Relaxed surfaces of TcCeZr6Sn16O48 (P-31m)

Miller indices refer to the conventional cell with roughly a = 10.6 Å, c = 9.1 Å. A slab's termination, or an adsorbate's site, needn't be the most stable one. Unless it was free, the lattice is the bulk crystal's, which may come from another functional.

A (10-11) slab (2 Ce, 96 O, 32 Sn, 2 Tc and 12 Zr atoms, net moment 6 μB), relaxed in r2SCAN with the first 58 atoms held:
144
Lattice="10.557 0 0 5.2785 12.9374 0 0 0 27.9933" pbc="T T F"
O 3.557 5.647 11.577
O 8.794 5.65 11.58
Sn 5.281 10.203 11.808
Sn 2.633 3.797 11.893
Sn 7.927 3.801 11.89
Sn 10.557 10.245 11.862
O 4.418 8.329 12.149
O 9.679 8.385 12.128
O 1.759 1.921 12.156
O 7.026 1.952 12.165
Tc 5.279 6.461 12.39
Zr 10.557 6.461 12.39
Zr 7.918 12.93 12.39
Zr 13.196 12.93 12.39
O 6.139 4.593 12.632
O 8.798 11.001 12.624
O 14.088 10.97 12.616
O 11.436 4.537 12.652
Sn 10.557 2.677 12.918
Sn 7.924 9.125 12.887
Sn 13.187 9.121 12.891
Sn 5.276 2.719 12.972
O 4.403 0.842 13.237
O 9.682 0.84 13.239
O 7 7.275 13.204
O 12.32 7.272 13.2
O 6.219 9.981 13.603
O 3.521 3.499 13.735
O 8.817 3.482 13.709
O 11.44 9.93 13.697
O 4.418 6.222 14.259
O 9.679 6.201 14.314
O 7.026 12.707 14.35
O 12.316 12.698 14.319
O 6.141 2.39 14.802
O 11.419 2.407 14.785
O 8.774 8.831 14.757
O 13.954 8.829 14.756
Sn 13.187 6.965 15.05
Sn 5.279 0.524 15.074
Sn 10.554 0.578 15.116
Sn 7.924 6.962 15.053
O 14.895 11.72 15.341
O 7.036 5.12 15.354
O 12.298 5.146 15.371
O 9.674 11.627 15.392
Zr 2.639 3.231 15.624
Zr 7.918 3.231 15.624
Ce 5.279 9.699 15.624
Zr 10.557 9.699 15.624
O 3.538 1.315 15.878
O 8.799 1.341 15.895
O 6.219 7.678 15.908
O 11.44 7.772 15.857
Sn 5.281 5.883 16.133
Sn 10.557 5.938 16.175
Sn 7.927 12.434 16.199
Sn 13.19 12.437 16.196
O 12.135 5.992 7.931
O 9.488 12.422 7.899
O 14.819 12.444 7.888
O 6.811 5.928 8.016
O 3.64 2.315 8.262
O 6.35 8.789 8.323
O 11.581 8.81 8.323
O 8.982 2.325 8.356
Sn 2.771 0.562 8.706
Sn 8.09 0.559 8.678
Sn 10.686 7.067 8.681
O 4.334 5.289 8.756
Sn 5.393 7.106 8.752
O 7.07 11.59 8.812
O 12.369 11.574 8.794
O 9.705 5.138 8.887
O 6.25 1.173 9.099
Ce 5.237 3.276 9.092
O 8.856 7.735 9.141
O 0.949 1.263 9.162
O 3.56 7.8 9.189
Zr 7.828 9.691 9.218
Zr 13.065 9.669 9.234
Zr 10.453 3.216 9.259
Sn 10.596 12.268 9.549
Sn 2.636 5.895 9.636
Sn 7.954 5.879 9.645
Sn 5.311 12.295 9.576
O 1.822 4.018 10.028
O 7.181 3.999 10.032
O 4.452 10.437 9.97
O 9.739 10.428 9.993
O 3.603 0.206 10.535
O 8.875 0.214 10.538
O 11.488 6.726 10.542
O 6.185 6.69 10.602
O 7.057 9.4 11.036
O 4.373 2.967 11.149
O 9.679 2.973 11.093
O 12.3 9.41 11.077
O 6.186 12.058 11.463
O 11.471 12.066 11.463
O 4.373 4.078 16.547
O 9.661 4.107 16.532
O 7.112 10.607 16.592
O 12.285 10.595 16.568
O 6.149 0.308 16.931
O 3.533 6.742 16.882
O 8.789 6.745 16.919
O 0.849 0.298 16.974
O 1.68 3.002 17.466
O 6.949 3.022 17.474
O 9.602 9.509 17.485
O 4.243 9.454 17.575
O 6.091 5.725 18.013
O 11.394 5.731 18.025
O 14.054 12.209 18.035
O 8.769 12.253 18.055
Sn 10.539 3.877 18.435
Sn 5.242 3.885 18.48
Sn 7.888 10.42 18.511
Sn 13.158 10.381 18.509
Tc 0.069 0.065 18.738
Zr 2.77 6.518 18.744
Zr 5.398 0.047 18.783
O 9.643 1.968 18.796
Zr 8.001 6.504 18.753
O 4.323 1.98 18.928
O 6.947 8.514 18.923
O 12.241 8.458 18.907
O 6.081 11.162 19.134
O 3.453 4.59 19.168
O 8.766 4.583 19.167
O 11.386 11.072 19.219
Sn 2.468 2.601 19.3
Sn 7.799 2.645 19.293
Sn 10.4 9.115 19.317
Sn 5.115 9.146 19.389
O 1.535 0.826 19.638
O 6.886 0.919 19.665
O 4.222 7.379 19.685
O 9.462 7.385 19.657
O 6.361 3.725 20.114
O 11.597 3.666 20.117
O 8.983 10.208 20.15
O 14.233 10.206 20.191

A (10-11) slab (2 Ce, 96 O, 32 Sn, 2 Tc and 12 Zr atoms, net moment 4 μB), relaxed in r2SCAN with the first 56 atoms held:
144
Lattice="10.557 0 0 5.2785 12.9374 0 0 0 28.4619" pbc="T T F"
O 1.759 1.921 12.101
O 7.026 1.952 12.109
O 4.418 8.329 12.093
O 9.679 8.385 12.072
Tc 5.279 6.461 12.335
Zr 10.557 6.461 12.335
Zr 7.918 12.93 12.335
Zr 13.196 12.93 12.335
O 11.436 4.537 12.597
O 6.139 4.593 12.576
O 8.798 11.001 12.568
O 14.088 10.97 12.56
Sn 7.924 9.125 12.832
Sn 13.187 9.121 12.835
Sn 5.276 2.719 12.917
Sn 10.557 2.677 12.863
O 7 7.275 13.148
O 12.32 7.272 13.144
O 4.403 0.842 13.181
O 9.682 0.84 13.183
O 6.219 9.981 13.548
O 11.44 9.93 13.641
O 3.521 3.499 13.679
O 8.817 3.482 13.653
O 4.418 6.222 14.203
O 9.679 6.201 14.259
O 7.026 12.707 14.294
O 12.316 12.698 14.263
O 6.141 2.39 14.746
O 11.419 2.407 14.73
O 8.774 8.831 14.702
O 13.954 8.829 14.7
Sn 5.279 0.524 15.019
Sn 7.924 6.962 14.998
Sn 13.187 6.965 14.994
Sn 10.554 0.578 15.061
O 7.036 5.12 15.299
O 12.298 5.146 15.315
O 9.674 11.627 15.336
O 14.895 11.72 15.285
Zr 2.639 3.231 15.569
Zr 7.918 3.231 15.569
Ce 5.279 9.699 15.569
Zr 10.557 9.699 15.569
O 3.538 1.315 15.823
O 8.799 1.341 15.839
O 11.44 7.772 15.802
O 6.219 7.678 15.853
Sn 5.281 5.883 16.077
Sn 10.557 5.938 16.119
Sn 7.927 12.434 16.144
Sn 13.19 12.437 16.14
O 4.417 4.054 16.408
O 9.695 4.071 16.392
O 7.16 10.569 16.438
O 12.34 10.567 16.436
O 12.13 6.025 7.834
O 14.793 12.391 7.834
O 6.764 5.842 7.972
O 3.695 2.462 8.194
O 6.324 8.734 8.235
O 8.983 2.279 8.308
O 11.559 8.823 8.273
Sn 2.871 0.582 8.495
Sn 8.08 0.525 8.637
O 4.28 5.334 8.622
Sn 10.674 7.06 8.603
Sn 5.367 7.081 8.701
O 7.095 11.469 8.725
O 12.277 11.594 8.73
O 9.722 5.099 8.793
O 6.212 1.176 8.965
Ce 5.274 3.359 9.002
O 8.84 7.698 9.049
O 1.008 1.233 9.072
O 3.537 7.826 9.147
Zr 10.456 3.169 9.218
Zr 7.778 9.626 9.186
Zr 13.049 9.679 9.177
Sn 7.966 5.832 9.548
Sn 2.609 5.908 9.55
Sn 5.371 12.289 9.472
Sn 10.544 12.354 9.565
O 4.446 10.45 9.905
O 9.707 10.482 9.891
O 1.808 4.028 9.961
O 7.211 3.967 9.987
O 8.872 0.186 10.482
O 3.575 0.256 10.485
O 6.182 6.655 10.541
O 11.469 6.733 10.473
O 9.668 2.965 11.047
O 7.025 9.372 11.004
O 12.28 9.437 11.025
O 4.395 2.98 11.092
O 8.816 5.642 11.45
O 3.578 5.659 11.437
O 6.195 12.055 11.385
O 11.445 12.088 11.419
Sn 5.26 10.235 11.749
Sn 2.658 3.802 11.808
Sn 10.535 10.269 11.8
Sn 7.905 3.825 11.863
O 3.525 6.713 16.833
O 0.816 0.233 16.918
O 6.148 0.281 16.884
O 8.789 6.721 16.869
O 1.689 2.983 17.395
O 6.955 2.996 17.418
O 9.609 9.469 17.423
O 4.243 9.37 17.521
O 14.094 12.147 17.948
O 6.093 5.708 17.955
O 11.382 5.688 17.974
O 8.782 12.208 17.991
Sn 10.534 3.819 18.322
Sn 5.264 3.854 18.383
Sn 13.177 10.332 18.414
Sn 7.891 10.371 18.388
Zr 5.398 -0.001 18.725
O 9.635 1.954 18.654
Zr 2.749 6.487 18.676
Zr 8.014 6.456 18.699
O 12.235 8.412 18.829
O 6.947 8.485 18.847
O 4.332 1.945 18.856
Tc 5.289 12.931 18.903
O 6.072 11.132 19
O 3.461 4.543 19.07
O 8.781 4.55 19.077
O 11.407 11.021 19.134
Sn 2.5 2.606 19.203
Sn 7.808 2.601 19.235
Sn 5.103 9.041 19.327
Sn 10.401 9.088 19.26
O 1.585 0.758 19.431
O 6.882 0.884 19.598
O 4.217 7.285 19.65
O 9.46 7.362 19.609
O 11.58 3.569 20.031
O 6.37 3.699 20.035
O 14.229 10.104 20.117
O 8.969 10.194 20.052
O 14.999 12.853 20.313

A (11-20) slab (2 Ce, 96 O, 32 Sn, 2 Tc and 12 Zr atoms, net moment 6 μB), relaxed in r2SCAN with the first 49 atoms held:
144
Lattice="9.1535 0 0 0 18.2853 0 0 0 25.3557" pbc="T T F"
Zr 0 0 11.347
Zr 4.577 0 11.347
Sn 2.304 3.048 11.347
Sn 6.849 3.048 11.347
Sn 2.236 6.086 11.349
Sn 6.918 6.086 11.344
Tc 0 9.143 11.347
Ce 4.577 9.143 11.347
Sn 2.236 12.199 11.349
Sn 6.918 12.199 11.344
Sn 2.304 15.238 11.347
Sn 6.849 15.238 11.347
O 3.378 1.527 12.23
O 7.978 1.545 12.225
O 3.378 4.573 12.222
O 7.978 4.56 12.209
O 8.002 7.651 12.208
O 8.002 10.634 12.208
O 3.378 13.713 12.222
O 7.978 13.726 12.209
O 7.978 16.74 12.225
O 3.378 16.759 12.23
O 3.348 7.514 12.287
O 3.348 10.772 12.287
O 1.146 0 13.109
O 5.804 0 13.13
O 1.176 3.038 13.087
O 5.776 3.043 13.105
O 1.146 6.098 13.104
O 5.804 6.116 13.094
O 1.151 9.143 13.069
O 1.146 12.187 13.104
O 5.804 12.17 13.094
O 1.176 15.247 13.087
O 5.776 15.242 13.105
O 5.806 9.143 13.228
Sn 2.236 1.526 13.977
Sn 6.918 1.53 13.98
Zr 0 4.571 13.986
Zr 4.577 4.571 13.986
Sn 2.236 7.612 13.992
Sn 6.918 7.617 13.995
Sn 2.236 10.673 13.992
Sn 6.918 10.669 13.995
Zr 0 13.714 13.986
Zr 4.577 13.714 13.986
Sn 2.236 16.759 13.977
Sn 6.918 16.755 13.98
O 3.348 0 14.744
O 1.667 0 7.585
O 6.162 0 7.594
O 1.388 9.143 7.612
O 6.407 9.143 7.568
O 1.076 3.007 7.906
O 5.619 3.054 7.947
O 1.018 6.086 7.898
O 5.692 6.111 7.924
O 1.018 12.2 7.898
O 5.692 12.175 7.924
O 5.619 15.232 7.947
O 1.076 15.278 7.906
Sn 2.186 1.546 8.701
Sn 6.715 1.548 8.698
Sn 2.048 7.606 8.682
Sn 6.849 7.57 8.681
Sn 2.048 10.68 8.682
Sn 6.849 10.716 8.681
Sn 2.186 16.74 8.701
Sn 6.715 16.737 8.698
Zr 0.185 4.525 8.778
Zr 4.761 4.612 8.798
Zr 4.761 13.673 8.798
Zr 0.185 13.761 8.778
O 3.352 9.143 9.373
O 7.967 0 9.55
O 3.312 3.042 9.545
O 7.876 3.021 9.542
O 3.25 6.143 9.542
O 7.943 6.081 9.548
O 3.25 12.142 9.542
O 7.943 12.205 9.548
O 3.312 15.243 9.545
O 7.876 15.265 9.542
O 3.439 0 9.563
O 8.053 9.143 9.646
O 5.795 7.534 10.42
O 5.795 10.751 10.42
O 1.171 1.527 10.481
O 5.733 1.533 10.495
O 1.122 7.653 10.52
O 1.122 10.632 10.52
O 1.171 16.759 10.481
O 5.733 16.752 10.495
O 1.138 4.552 10.551
O 5.735 4.583 10.556
O 1.138 13.734 10.551
O 5.735 13.703 10.556
O 3.391 9.143 14.745
O 8.063 0 14.788
O 8.022 3.039 14.838
O 3.396 6.099 14.844
O 8.05 9.143 14.811
O 3.396 12.187 14.844
O 8.022 15.247 14.838
O 3.372 3.054 14.859
O 8.011 6.103 14.857
O 8.011 12.182 14.857
O 3.372 15.231 14.859
O 1.193 1.547 15.772
O 5.872 1.607 15.764
O 1.126 4.598 15.778
O 5.765 4.585 15.77
O 1.262 7.61 15.81
O 5.871 7.6 15.786
O 1.262 10.676 15.81
O 5.871 10.686 15.786
O 1.126 13.688 15.778
O 5.765 13.7 15.77
O 1.193 16.739 15.772
O 5.872 16.678 15.764
Tc 8.997 0 16.483
Zr 4.412 9.143 16.49
Sn 7.043 3.017 16.622
Sn 2.311 3.063 16.625
Sn 2.429 6.146 16.646
Sn 6.996 6.11 16.64
Zr 8.964 9.143 16.589
Sn 2.429 12.139 16.646
Sn 6.996 12.175 16.64
Sn 2.311 15.223 16.625
Sn 7.043 15.268 16.622
Ce 4.399 0 16.722
O 8.139 1.452 17.369
O 3.546 7.623 17.396
O 8.087 7.591 17.434
O 3.546 10.662 17.396
O 8.087 10.694 17.434
O 8.139 16.834 17.369
O 3.403 1.642 17.514
O 3.403 16.643 17.514
O 7.566 4.55 17.742
O 7.566 13.735 17.742
O 2.899 4.594 17.753
O 2.899 13.692 17.753
